Relaxed point defects in ZnCN2 (I-42d)

Each is one defect in a periodic cell, named by the atoms that it adds and removes. Nearby atoms may have rearranged, and its site needn't be the most stable one. Unless it was free, the lattice is the bulk crystal's, which may come from another functional.

One interstitial Li atom (C16LiN32Zn16, atomic moments summing to 0.6 μB), loosely relaxed in r2SCAN:
65
Lattice="8.789 0 -5.4098 0 -8.789 -5.4098 0 8.789 -5.4098" pbc="T T T"
C 6.541 -0.598 -14.238
N 8.116 2.538 -13.924
N 6.006 -0.613 -13.133
C 8.538 2.087 -12.815
N 8.085 1.692 -11.66
Zn 6.423 0.605 -11.615
C 6.557 -3.859 -11.452
Zn 2.184 -0.401 -11.526
C 6.619 4.976 -11.488
N 3.745 -1.668 -11.273
N 4.802 1.699 -11.24
Li 8.776 0.039 -10.891
N 7.129 5.027 -10.372
N 7.056 -3.883 -10.33
C 3.798 -2.159 -10.151
Zn 8.347 -2.405 -10.12
C 4.869 2.233 -10.139
Zn 8.371 6.606 -10.125
N 7.148 -0.655 -10.005
N 1.716 0.628 -9.922
N 7.075 8.135 -9.93
N 4.901 -6.099 -9.056
N 3.776 -2.654 -9.029
N 5.017 2.746 -9.036
N 3.788 6.038 -9.04
C 6.662 -0.612 -8.873
Zn 2.215 -3.895 -8.775
C 2.263 0.574 -8.83
Zn 6.578 3.991 -8.78
Zn 2.218 4.777 -8.77
Zn 6.609 -5.032 -8.698
N 0.641 -2.621 -8.505
N 8.19 2.79 -8.503
N 6.163 -0.64 -7.755
N 2.828 0.587 -7.74
Zn 3.848 -6.561 -7.469
Zn 4.913 -2.217 -7.478
C 0.618 -2.138 -7.386
Zn 4 2.201 -7.438
C 8.224 2.222 -7.416
Zn 4.813 6.572 -7.427
N 2.638 -4.977 -7.201
N 6.115 -3.802 -7.196
N 2.794 3.79 -7.164
N 6.062 5.013 -7.162
N 8.188 1.661 -6.328
N 0.633 7.095 -6.316
N 0.681 -1.661 -6.248
C 2.15 -4.963 -6.075
Zn 2.43 -0.415 -6.118
Zn 6.611 0.41 -6.12
C 2.26 3.856 -6.066
N 3.881 -1.725 -5.853
N 5.026 1.634 -5.856
N 1.668 -5.028 -4.952
N 1.717 3.867 -4.965
Zn 0.344 2.448 -4.785
Zn 0.39 -6.614 -4.671
C 3.865 -2.244 -4.739
C 4.92 2.157 -4.748
N 1.654 0.648 -4.593
C 2.122 0.603 -3.455
N 0.655 -2.743 -3.12
N 2.594 0.648 -2.329
C 0.604 -2.22 -2.011

One interstitial Li atom (C40LiN80Zn40, charge +1), relaxed in r2SCAN:
161
Lattice="8.789 8.789 5.4098 -8.789 0 10.8197 13.1835 -4.3945 2.7049" pbc="T T T"
N 1.642 0.612 0.899
C 6.579 -0.587 2.022
C 2.157 0.551 2.005
N 9.416 -2.704 2.277
N 6.046 -0.61 3.127
N 2.678 0.549 3.118
C 9.387 -2.188 3.389
Zn 3.999 1.971 3.383
C 8.238 2.159 3.4
N 2.766 3.724 3.568
N 6.025 5.063 3.568
N 9.43 -1.673 4.501
N 8.175 1.646 4.507
N -0.633 1.677 4.493
Zn 2.151 -0.462 4.747
Zn 10.984 -0.403 4.734
Zn -2.193 0.399 4.741
Zn 6.617 0.368 4.746
C 2.249 3.769 4.692
C 10.957 3.808 4.733
C 6.54 5.016 4.693
N 3.75 -1.674 4.978
N 12.568 -1.659 4.985
N 5.054 1.645 4.987
N 13.731 1.721 4.998
N 1.729 3.744 5.795
N 10.445 3.767 5.847
N 7.057 5.041 5.797
C 3.797 -2.196 6.087
Zn 8.405 -2.204 6.102
C 12.591 -2.191 6.091
Zn 0.415 2.187 6.082
C 5.007 2.183 6.089
Zn 9.208 2.188 6.113
C 13.735 2.246 6.11
Zn 8.369 6.606 6.074
C 12.567 6.59 6.095
N -1.684 -0.641 6.343
N 7.137 -0.644 6.346
N 1.678 0.634 6.315
N 10.478 0.635 6.337
N 7.099 8.155 6.32
N 3.771 -2.719 7.195
N 5.036 2.719 7.189
N 13.798 2.761 7.216
N 3.773 6.068 7.19
N 12.528 6.071 7.206
C 2.202 0.6 7.425
C 11 0.601 7.445
Zn 6.592 3.997 7.432
Zn 2.205 4.796 7.422
Zn 10.968 4.804 7.446
C 6.587 8.189 7.436
C -2.208 -0.592 7.45
C 6.609 -0.607 7.451
Zn 15.359 4.032 7.456
N 9.439 -2.721 7.702
N -0.599 2.737 7.678
N 8.143 2.729 7.686
N 16.924 2.755 7.696
N 9.38 6.053 7.673
N 2.724 0.634 8.533
N 6.075 8.154 8.549
N -2.737 -0.613 8.558
N 6.082 -0.639 8.557
N 11.523 0.635 8.554
C 0.598 -2.2 8.79
Zn 4.817 -2.204 8.785
C 9.411 -2.205 8.813
C -0.58 2.212 8.786
Zn 3.994 2.189 8.788
C 8.174 2.215 8.8
Zn 12.759 2.214 8.813
C 16.978 2.215 8.797
Zn 4.807 6.589 8.799
C 9.346 6.565 8.787
Zn 13.576 6.602 8.793
N 6.086 -3.764 9.042
N 2.731 3.755 9.007
N 11.478 3.761 9.048
N 6.077 5.029 9.029
N 14.852 5.057 9.05
N 0.635 -1.676 9.897
N 9.453 -1.688 9.926
N -0.632 1.694 9.897
N 8.137 1.696 9.91
N 9.384 7.075 9.901
Zn -6.602 -0.429 10.12
Zn 2.209 -0.422 10.12
Zn 11.002 -0.408 10.143
Zn -2.177 0.419 10.139
Zn 6.591 0.408 10.146
C 2.214 3.794 10.119
C 6.59 4.976 10.142
C 6.608 -3.788 10.15
C 10.957 3.789 10.157
C 15.385 5.015 10.154
N 3.768 -1.684 10.371
N -3.74 1.726 10.431
N 5.027 1.673 10.388
N 13.843 1.672 10.368
N 3.774 7.117 10.39
N 1.698 3.76 11.231
N 7.128 -3.75 11.263
N 10.438 3.752 11.269
N 7.107 4.994 11.255
N 15.918 5.037 11.257
Zn -0.406 -2.185 11.495
C 3.802 -2.191 11.485
Zn 8.393 -2.199 11.504
C -3.765 2.244 11.534
Zn 0.461 2.173 11.471
C 4.991 2.188 11.499
Zn 9.179 2.197 11.507
C 13.816 2.199 11.476
C 3.8 6.598 11.501
Zn 8.353 6.574 11.512
N -1.682 -0.626 11.735
N 7.132 -0.625 11.75
N 1.699 0.609 11.72
N 10.46 0.638 11.739
N 3.768 -2.702 12.599
N 5.025 2.703 12.613
N 13.852 2.727 12.582
N 3.756 6.079 12.612
N -3.721 2.76 12.659
C 6.594 -0.597 12.849
C 2.207 0.581 12.835
C 10.998 0.609 12.839
Zn -1.972 3.997 12.841
Zn 15.407 3.998 12.85
Zn 2.195 4.811 12.83
Zn 10.99 4.824 12.83
Zn 6.565 3.98 12.852
N -0.546 2.679 13.105
N 8.132 2.67 13.139
N 0.61 6.056 13.075
N 9.418 6.065 13.09
Li -4.394 4.393 13.519
N 11.54 0.655 13.939
N 6.055 -0.644 13.951
N 2.714 0.627 13.951
Zn 4.786 -2.204 14.196
Zn 3.929 2.225 14.184
C 8.16 2.153 14.242
Zn 12.81 2.226 14.166
C 0.584 6.577 14.185
Zn 4.798 6.595 14.212
N 2.681 3.78 14.44
N 11.54 3.778 14.421
N 6.077 5.035 14.442
N 0.625 7.094 15.295
N 8.118 1.636 15.366
C 11.024 3.839 15.527
Zn 6.371 0.411 15.557
C 6.6 4.996 15.55
N 3.752 7.111 15.805
N 10.499 3.844 16.638
N 7.129 5.022 16.658
Zn 9.185 2.418 16.909
Zn 10.998 4.85 18.275

One interstitial Cu atom (C16CuN32Zn16, charge +1), loosely relaxed in r2SCAN:
65
Lattice="8.789 0 -5.4098 0 -8.789 -5.4098 0 8.789 -5.4098" pbc="T T T"
C 6.56 -0.61 -14.23
N 8.132 2.655 -13.948
N 6.019 -0.648 -13.13
C 8.167 2.177 -12.827
N 8.103 1.719 -11.68
C 6.551 -3.846 -11.496
Zn 2.192 -0.41 -11.507
Zn 6.344 0.394 -11.526
C 6.637 4.963 -11.501
N 3.778 -1.644 -11.261
N 4.932 1.721 -11.267
N 7.065 -3.858 -10.381
N 7.145 5.013 -10.386
C 4.946 2.235 -10.152
Zn 8.394 -2.446 -10.12
C 3.826 -2.153 -10.146
Zn 8.381 6.598 -10.14
N 7.074 -0.689 -9.966
N 1.696 0.647 -9.921
N 7.096 8.139 -9.92
N 4.99 -6.129 -9.031
N 3.801 -2.662 -9.031
N 5.022 2.743 -9.043
N 3.769 6.041 -9.042
Zn 6.548 -4.889 -8.788
Zn 2.244 -3.901 -8.788
C 6.615 -0.625 -8.82
C 2.233 0.607 -8.822
Zn 6.569 4.01 -8.794
Zn 2.224 4.775 -8.795
N 0.661 -2.657 -8.54
N 8.147 2.773 -8.517
N 6.137 -0.662 -7.699
N 2.775 0.644 -7.722
Zn 4.891 -2.244 -7.452
Zn 3.901 -6.546 -7.45
C 0.626 -2.179 -7.418
Zn 4.014 2.219 -7.443
C 8.182 2.231 -7.417
Zn 4.778 6.567 -7.443
N 2.665 -4.986 -7.206
N 6.128 -3.804 -7.207
N 2.75 3.767 -7.195
N 6.042 5.018 -7.194
N 0.691 -1.721 -6.272
N 8.141 1.694 -6.318
N 0.653 7.09 -6.318
C 2.156 -4.965 -6.091
Zn 2.45 -0.397 -6.117
Zn 6.6 0.407 -6.098
C 2.241 3.843 -6.086
N 3.862 -1.727 -5.857
N 5.014 1.641 -5.851
Cu 0.003 0 -5.418
N 1.647 -5.017 -4.976
N 1.727 3.857 -4.971
Zn 0.41 -6.601 -4.729
C 3.847 -2.241 -4.741
C 4.966 2.151 -4.736
Zn 0.4 2.444 -4.709
N 1.721 0.688 -4.554
C 2.178 0.624 -3.408
N 0.647 -2.775 -3.107
N 2.655 0.661 -2.286
C 0.612 -2.234 -2.007

One interstitial Cu atom (C16CuN32Zn16, charge +3), loosely relaxed in r2SCAN:
65
Lattice="8.789 0 -5.4098 0 -8.789 -5.4098 0 8.789 -5.4098" pbc="T T T"
C 6.585 -0.572 -14.2
N 8.176 2.582 -13.869
N 6.031 -0.542 -13.108
C 8.203 2.086 -12.755
N 8.111 1.615 -11.613
Zn 2.269 -0.421 -11.468
Zn 6.352 0.544 -11.54
C 6.645 4.93 -11.474
C 6.662 -3.886 -11.443
N 3.819 -1.631 -11.203
N 4.886 1.835 -11.231
N 7.234 -4.008 -10.362
N 7.142 4.989 -10.354
Zn 8.368 6.584 -10.177
C 3.851 -2.17 -10.099
C 4.795 2.378 -10.146
N 6.842 -0.542 -9.955
Cu 8.718 -0.389 -9.971
N 1.793 0.741 -9.958
N 7.118 8.117 -9.889
N 4.735 2.957 -9.051
N 4.971 -6.087 -8.992
N 3.82 -2.713 -9.001
N 3.875 6.084 -8.959
Zn 2.973 4.357 -8.854
Zn 2.234 -3.9 -8.804
C 6.449 -0.565 -8.786
C 2.27 0.594 -8.835
Zn 6.585 -4.928 -8.746
Zn 6.511 4.037 -8.747
N 0.668 -2.609 -8.591
N 7.987 2.67 -8.513
N 2.775 0.533 -7.721
N 6.065 -0.662 -7.633
Zn 3.876 -6.517 -7.452
Zn 4.878 -2.307 -7.399
C 0.623 -2.186 -7.448
Zn 4.01 2.065 -7.356
C 8.113 2.194 -7.387
Zn 4.894 6.631 -7.35
N 6.148 -3.838 -7.185
N 2.575 -4.989 -7.144
N 2.741 3.636 -7.093
N 6.106 5.055 -7.112
N 0.644 7.141 -6.373
N 0.683 -1.806 -6.27
N 8.151 1.696 -6.27
Zn 2.338 -0.542 -6.164
C 2.103 -4.868 -6.038
Zn 6.6 0.399 -6.027
C 2.208 3.742 -6.007
N 3.848 -1.76 -5.81
N 5.039 1.624 -5.781
N 1.598 -4.799 -4.888
Zn 0.255 -3.23 -4.862
N 1.684 3.761 -4.893
Zn 0.409 -6.609 -4.676
C 3.893 -2.227 -4.68
C 4.965 2.162 -4.682
Zn 0.288 2.431 -4.689
N 1.64 0.505 -4.548
N 0.361 -1.906 -3.384
C 2.179 0.54 -3.42
N 2.682 0.65 -2.326
C 0.461 -1.792 -2.166

One interstitial Cu atom (C16CuN32Zn16, charge -1), loosely relaxed in r2SCAN:
65
Lattice="8.789 0 -5.4098 0 -8.789 -5.4098 0 8.789 -5.4098" pbc="T T T"
C 6.612 -0.663 -14.31
N 8.147 2.646 -14.001
N 6.121 -0.657 -13.187
C 8.195 2.151 -12.879
N 8.159 1.647 -11.762
Zn 6.549 0.404 -11.591
C 6.617 -3.808 -11.511
Zn 2.254 -0.618 -11.503
C 6.582 4.965 -11.515
N 5.061 1.744 -11.31
N 3.989 -1.648 -11.195
N 7.114 -3.759 -10.396
N 7.103 5 -10.411
Zn 8.53 6.52 -10.298
C 5.027 2.208 -10.176
C 3.877 -2.248 -10.135
Zn 8.355 -2.089 -10.125
N 6.92 -0.63 -9.972
N 7.092 8.044 -10.027
N 1.765 0.618 -9.948
N 3.708 -2.811 -9.058
N 5.044 -6.078 -9.042
N 5.074 2.675 -9.043
N 3.748 6.05 -8.993
C 6.338 -0.605 -8.898
Zn 6.635 -4.797 -8.802
Zn 2.119 -4.012 -8.792
C 2.237 0.576 -8.816
Zn 6.59 4.002 -8.813
N 8.167 2.746 -8.584
Zn 1.993 4.917 -8.611
N 0.549 -2.781 -8.533
N 5.757 -0.629 -7.814
N 2.718 0.61 -7.687
Zn 3.952 -6.558 -7.456
C 0.507 -2.18 -7.466
Zn 3.978 2.194 -7.47
C 8.228 2.187 -7.5
Zn 4.844 6.57 -7.454
Zn 4.705 -2.313 -7.44
N 2.676 -5.032 -7.171
N 6.06 -3.785 -7.217
Cu 8.665 -0.061 -7.202
N 2.712 3.711 -7.185
N 6.115 5.018 -7.222
N 0.51 -1.573 -6.4
N 8.199 1.668 -6.363
N 1.02 6.639 -6.311
Zn 6.404 0.271 -6.165
Zn 2.175 -0.467 -6.112
C 2.219 3.726 -6.061
C 2.189 -4.988 -6.039
N 5.049 1.697 -5.865
N 3.67 -1.8 -5.846
N 1.703 -5.012 -4.916
N 1.718 3.655 -4.945
Zn 0.436 2.127 -4.763
Zn 0.489 -6.61 -4.737
C 3.75 -2.269 -4.709
C 5.015 2.201 -4.744
N 1.758 0.61 -4.502
C 2.272 0.558 -3.387
N 0.592 -2.557 -3.193
N 2.788 0.584 -2.271
C 0.457 -1.832 -2.113

One interstitial Cu atom (C16CuN32Zn16, atomic moments summing to 0.6 μB), loosely relaxed in r2SCAN:
65
Lattice="8.789 0 -5.4098 0 -8.789 -5.4098 0 8.789 -5.4098" pbc="T T T"
C 6.581 -0.654 -14.264
N 8.141 2.647 -14.002
N 6.1 -0.668 -13.138
C 8.181 2.15 -12.881
N 8.141 1.652 -11.761
C 6.615 -3.821 -11.519
Zn 2.353 -0.485 -11.491
Zn 6.563 0.391 -11.545
C 6.597 4.96 -11.523
N 5.036 1.696 -11.294
N 3.903 -1.713 -11.239
N 7.118 -3.778 -10.404
N 7.118 4.98 -10.415
C 4.997 2.186 -10.172
Zn 8.425 6.526 -10.208
C 3.851 -2.261 -10.145
Zn 8.373 -2.177 -10.139
N 7.057 8.065 -9.985
N 7.001 -0.662 -9.945
N 1.767 0.637 -9.946
N 5.033 -6.047 -9.045
N 3.735 -2.789 -9.046
N 5.036 2.679 -9.05
N 3.748 6.045 -9.028
C 6.455 -0.616 -8.851
Zn 6.633 -4.808 -8.805
Zn 2.149 -4.001 -8.798
C 2.235 0.594 -8.812
Zn 6.574 3.969 -8.819
Zn 2.106 4.836 -8.739
N 0.589 -2.75 -8.551
N 8.142 2.7 -8.578
N 5.894 -0.636 -7.755
N 2.706 0.632 -7.68
Zn 3.981 -6.557 -7.462
Zn 4.75 -2.28 -7.452
C 0.553 -2.196 -7.458
C 8.2 2.114 -7.51
Zn 3.957 2.217 -7.468
Zn 4.837 6.545 -7.468
N 2.682 -5.04 -7.199
N 6.081 -3.777 -7.224
Cu 8.707 -0.139 -7.153
N 2.696 3.753 -7.195
N 6.109 5.002 -7.227
N 0.579 -1.644 -6.365
N 8.172 1.592 -6.369
N 0.831 6.955 -6.292
C 2.179 -5.003 -6.08
Zn 2.183 -0.442 -6.104
Zn 6.373 0.322 -6.095
C 2.184 3.774 -6.082
N 3.725 -1.739 -5.855
N 5.009 1.727 -5.865
N 1.673 -5.037 -4.964
N 1.667 3.726 -4.971
Zn 0.422 2.159 -4.778
Zn 0.446 -6.623 -4.747
C 3.773 -2.243 -4.734
C 4.987 2.234 -4.745
N 1.721 0.627 -4.501
C 2.258 0.583 -3.399
N 0.619 -2.692 -3.17
N 2.799 0.607 -2.296
C 0.49 -1.942 -2.158

One interstitial Cu atom (C16CuN32Zn16, charge +2, atomic moments summing to 0.9 μB), loosely relaxed in r2SCAN:
65
Lattice="8.789 0 -5.4098 0 -8.789 -5.4098 0 8.789 -5.4098" pbc="T T T"
C 6.593 -0.536 -14.188
N 8.189 2.685 -13.926
N 6.017 -0.504 -13.106
C 8.193 2.184 -12.81
N 8.094 1.696 -11.685
C 6.657 -3.859 -11.477
Zn 2.236 -0.432 -11.465
Zn 6.41 0.561 -11.535
C 6.611 4.961 -11.473
N 3.812 -1.623 -11.202
N 4.887 1.823 -11.236
N 7.228 -3.982 -10.398
N 7.102 5.018 -10.35
C 4.793 2.364 -10.153
C 3.835 -2.168 -10.104
Zn 8.358 6.584 -10.147
Cu 8.747 -0.55 -9.913
N 6.858 -0.475 -9.93
N 1.778 0.73 -9.938
N 7.153 8.159 -9.863
N 4.732 2.941 -9.054
N 4.986 -6.078 -9.006
N 3.792 -2.715 -9.006
N 3.867 6.086 -8.964
Zn 2.991 4.344 -8.864
Zn 6.572 -4.866 -8.762
Zn 2.211 -3.913 -8.817
C 6.44 -0.524 -8.776
C 2.253 0.597 -8.815
Zn 6.508 4.025 -8.76
N 0.642 -2.645 -8.545
N 7.998 2.682 -8.54
N 2.756 0.544 -7.699
N 6.039 -0.643 -7.629
Zn 3.892 -6.55 -7.475
Zn 4.854 -2.265 -7.41
C 0.619 -2.215 -7.404
Zn 4.014 2.06 -7.352
C 8.128 2.191 -7.421
Zn 4.884 6.671 -7.363
N 2.591 -5.011 -7.172
N 6.112 -3.809 -7.182
N 2.743 3.63 -7.1
N 6.094 5.078 -7.144
N 8.181 1.677 -6.312
N 0.67 7.077 -6.312
N 0.696 -1.827 -6.23
C 2.128 -4.897 -6.063
Zn 2.315 -0.5 -6.126
Zn 6.628 0.386 -6.037
C 2.2 3.739 -6.018
N 3.825 -1.73 -5.802
N 5.071 1.631 -5.794
N 1.633 -4.837 -4.91
N 1.665 3.753 -4.911
Zn 0.279 -3.304 -4.827
Zn 0.401 -6.624 -4.706
C 3.875 -2.213 -4.679
C 4.99 2.17 -4.696
Zn 0.309 2.344 -4.711
N 1.605 0.554 -4.52
C 2.152 0.571 -3.398
N 0.436 -2.075 -3.312
N 2.662 0.651 -2.302
C 0.515 -1.929 -2.101

One interstitial Cl atom (C16ClN32Zn16, charge -1), loosely relaxed in r2SCAN:
65
Lattice="8.789 0 -5.4098 0 -8.789 -5.4098 0 8.789 -5.4098" pbc="T T T"
C 6.557 -0.545 -14.325
N 8.241 2.631 -13.837
N 6.023 -0.568 -13.22
C 8.253 2.1 -12.729
Zn 2.168 -0.433 -11.696
Zn 6.505 0.406 -11.559
N 8.192 1.56 -11.627
C 6.659 -3.745 -11.451
C 6.572 5.019 -11.493
N 3.691 -1.742 -11.309
N 5.11 1.857 -11.282
N 7.213 -3.764 -10.361
N 7.039 5.095 -10.363
C 3.701 -2.253 -10.199
N 6.461 -0.9 -10.114
C 5.061 2.299 -10.141
Zn 8.372 6.607 -10.086
Zn 8.325 -2.031 -9.96
N 1.695 0.572 -10.017
N 7.105 8.194 -10.012
N 5.153 -6.046 -9.084
N 3.642 -2.762 -9.082
C 6.133 -0.72 -8.951
N 5.084 2.745 -8.997
N 3.719 6.017 -8.996
C 2.241 0.522 -8.918
Zn 6.744 -4.831 -8.778
Zn 2.056 -3.983 -8.781
Zn 6.606 4.072 -8.735
Zn 2.193 4.696 -8.731
N 0.557 -2.654 -8.426
N 8.252 2.984 -8.42
N 5.82 -0.657 -7.759
N 2.774 0.546 -7.813
Zn 4.076 -6.482 -7.487
Zn 4.716 -2.323 -7.483
Zn 3.982 2.142 -7.45
Zn 4.819 6.622 -7.445
C 0.543 -2.124 -7.318
C 8.189 2.442 -7.322
N 2.693 -5.028 -7.215
N 6.099 -3.779 -7.216
N 2.683 3.642 -7.141
N 6.122 5.127 -7.143
Zn 6.627 0.408 -6.278
N 0.604 -1.587 -6.214
N 8.077 1.86 -6.247
N 0.714 6.908 -6.249
C 2.223 -5.04 -6.08
Zn 2.29 -0.425 -6.15
C 2.141 3.727 -6.041
N 3.686 -1.875 -5.867
N 5.103 1.714 -5.898
N 1.582 3.747 -4.953
N 1.761 -5.12 -4.949
C 5.094 2.23 -4.789
Zn 0.423 -6.633 -4.678
C 3.738 -2.321 -4.728
N 2.335 0.883 -4.707
Zn 0.472 2.013 -4.557
C 2.665 0.701 -3.545
Cl 0.006 -0.013 -3.246
N 0.546 -3.008 -3.011
N 2.98 0.637 -2.354
C 0.606 -2.465 -1.913

One interstitial Cl atom (C16ClN32Zn16, charge +1), loosely relaxed in r2SCAN:
65
Lattice="8.789 0 -5.4098 0 -8.789 -5.4098 0 8.789 -5.4098" pbc="T T T"
C 6.548 -0.597 -14.199
N 8.062 2.686 -13.944
N 5.977 -0.597 -13.115
C 8.152 2.307 -12.784
N 8.139 1.895 -11.624
C 6.463 -3.86 -11.498
Zn 6.491 0.362 -11.456
C 6.577 4.95 -11.507
Zn 2.157 -0.425 -11.45
N 3.734 -1.673 -11.263
N 5.056 1.729 -11.237
N 6.887 -3.901 -10.352
N 7.142 5.018 -10.423
Zn 8.332 6.591 -10.197
C 3.815 -2.164 -10.146
C 5.083 2.265 -10.136
Zn 8.139 -2.414 -9.997
N 6.981 -0.755 -9.899
N 1.646 0.619 -9.859
N 7.116 8.143 -9.876
N 4.893 -6.156 -9.021
N 3.815 -2.666 -9.026
N 5.182 2.796 -9.04
N 3.669 6.119 -9.04
Zn 6.446 -4.915 -8.758
Zn 2.405 -4.031 -8.813
C 6.552 -0.656 -8.752
C 2.317 0.655 -8.832
Zn 6.719 4.033 -8.788
Zn 2.132 4.836 -8.816
N 0.648 -2.9 -8.642
N 8.277 2.791 -8.485
N 2.993 0.74 -7.821
N 6.12 -0.67 -7.608
C 0.483 -2.593 -7.499
Zn 4.115 2.38 -7.493
Zn 4.751 6.595 -7.459
Zn 4.824 -2.214 -7.411
C 8.22 2.244 -7.389
Zn 3.941 -6.567 -7.335
N 6.008 -3.833 -7.184
N 2.757 3.823 -7.246
N 6.057 5.054 -7.239
N 2.725 -4.979 -7.141
Cl 0.267 -0.369 -6.598
N 0.381 -2.142 -6.325
N 8.098 1.722 -6.286
N 0.621 7.113 -6.322
C 2.15 -4.971 -6.058
Zn 6.603 0.42 -6.055
C 2.275 3.866 -6.119
Zn 2.958 0.139 -5.977
N 3.774 -1.635 -5.849
N 4.888 1.549 -5.813
N 1.591 -5.027 -4.967
N 1.789 3.834 -4.997
Zn 0.379 -6.628 -4.686
C 3.746 -2.155 -4.734
C 4.869 2.1 -4.704
Zn 0.519 2.317 -4.672
N 1.932 0.866 -4.486
C 2.278 0.729 -3.315
N 0.527 -2.78 -3.096
N 2.639 0.698 -2.15
C 0.543 -2.22 -2.005

One interstitial Cl atom (C16ClN32Zn16, atomic moments summing to 0.7 μB), loosely relaxed in r2SCAN:
65
Lattice="8.789 0 -5.4098 0 -8.789 -5.4098 0 8.789 -5.4098" pbc="T T T"
C 6.514 -0.55 -14.203
N 8.087 2.838 -13.895
N 5.955 -0.525 -13.112
C 8.061 2.507 -12.709
C 6.389 -3.761 -11.46
Zn 2.149 -0.413 -11.503
Zn 6.709 0.461 -11.506
N 7.921 2.177 -11.539
C 6.515 5.057 -11.45
N 3.708 -1.691 -11.271
N 5.003 1.587 -11.2
N 7.061 5.107 -10.358
N 6.758 -3.741 -10.294
C 3.771 -2.167 -10.146
C 5.059 2.194 -10.14
Zn 8.354 6.605 -10.071
Zn 8.206 -2.36 -9.994
N 7.18 -0.641 -9.897
N 1.777 0.692 -9.931
N 7.087 8.16 -9.877
N 5.177 2.775 -9.068
N 3.648 6.192 -9.061
N 4.959 -6.166 -8.969
N 3.761 -2.648 -9.016
C 2.454 0.687 -8.909
Zn 2.414 -4.088 -8.782
C 6.66 -0.579 -8.783
Zn 6.675 4.036 -8.764
Zn 2.176 4.835 -8.781
Zn 6.421 -4.817 -8.7
N 0.625 -3.059 -8.578
N 8.263 2.82 -8.444
N 3.1 0.708 -7.871
N 6.149 -0.601 -7.669
Zn 4.17 2.325 -7.468
Zn 4.746 6.669 -7.486
Zn 3.967 -6.728 -7.368
C 0.489 -2.937 -7.363
Zn 4.793 -2.09 -7.434
C 8.267 2.27 -7.348
Cl 0.257 -0.302 -7.205
N 2.806 3.797 -7.228
N 6.032 5.108 -7.222
N 2.765 -5.099 -7.135
N 5.967 -3.712 -7.138
N 8.208 1.722 -6.253
N 0.603 7.096 -6.261
N 0.506 -2.791 -6.155
Zn 2.355 -0.126 -6.22
Zn 6.658 0.442 -6.068
C 2.322 3.807 -6.102
C 2.249 -5.056 -6.025
N 3.655 -1.601 -5.891
N 5.105 1.733 -5.837
N 1.845 3.745 -4.977
N 1.731 -5.084 -4.913
C 3.678 -2.098 -4.768
C 4.993 2.171 -4.697
Zn 0.442 2.318 -4.683
Zn 0.407 -6.607 -4.582
N 1.721 0.743 -4.556
C 2.177 0.626 -3.423
N 0.535 -2.815 -3.03
N 2.637 0.59 -2.289
C 0.538 -2.257 -1.938

One interstitial S atom (C16N32SZn16, charge -2), loosely relaxed in r2SCAN:
65
Lattice="8.789 0 -5.4098 0 -8.789 -5.4098 0 8.789 -5.4098" pbc="T T T"
C 6.634 -0.485 -14.423
N 8.303 2.701 -13.738
N 6.089 -0.488 -13.319
C 8.308 2.157 -12.634
Zn 6.526 0.47 -11.637
N 8.032 -6.552 -11.505
N 8.228 1.591 -11.547
C 6.452 5.051 -11.477
C 6.618 -3.599 -11.369
N 3.597 -1.616 -11.363
N 5.145 1.93 -11.317
N 7.172 -3.602 -10.281
C 3.593 -2.17 -10.275
N 6.855 5.138 -10.325
C 5.054 2.332 -10.165
N 6.556 -0.753 -10.142
N 1.589 0.558 -10.1
N 7.201 8.223 -10.099
Zn 8.314 6.517 -10.01
Zn 8.411 -1.857 -9.722
N 5.255 -6.071 -9.171
N 3.53 -2.717 -9.169
C 6.063 -0.651 -9.03
C 2.154 0.477 -9.013
N 5.027 2.744 -9.007
N 3.757 6.037 -9.009
Zn 6.78 -4.8 -8.774
Zn 2.008 -3.993 -8.774
Zn 6.466 4.144 -8.659
Zn 2.32 4.637 -8.661
N 8.157 3.127 -8.374
N 0.484 -2.706 -8.326
N 5.657 -0.626 -7.867
N 2.697 0.481 -7.908
Zn 4.146 -6.472 -7.577
Zn 4.642 -2.318 -7.575
Zn 3.989 2.002 -7.458
Zn 4.798 6.78 -7.462
N 2.749 -5.029 -7.225
N 6.039 -3.76 -7.226
C 0.481 -2.162 -7.222
C 8.134 2.725 -7.21
C 0.652 6.056 -7.208
N 2.718 3.533 -7.065
N 6.07 5.252 -7.065
Zn 6.933 0.374 -6.511
Zn 1.855 8.41 -6.511
Zn 2.261 -0.471 -6.223
C 2.334 -5.055 -6.068
N 0.561 -1.596 -6.135
N 0.755 6.543 -6.094
N 5.187 1.611 -5.952
C 2.171 3.596 -5.959
N 3.643 -1.93 -5.907
N 1.928 -5.146 -4.918
C 5.192 2.168 -4.865
N 1.616 3.601 -4.871
C 3.732 -2.337 -4.756
N 2.227 0.751 -4.731
Zn 0.47 -6.527 -4.602
Zn 0.377 1.853 -4.313
C 2.722 0.649 -3.619
N 0.63 -3.134 -2.963
S 0.005 -0.011 -2.699
N 3.13 0.624 -2.457
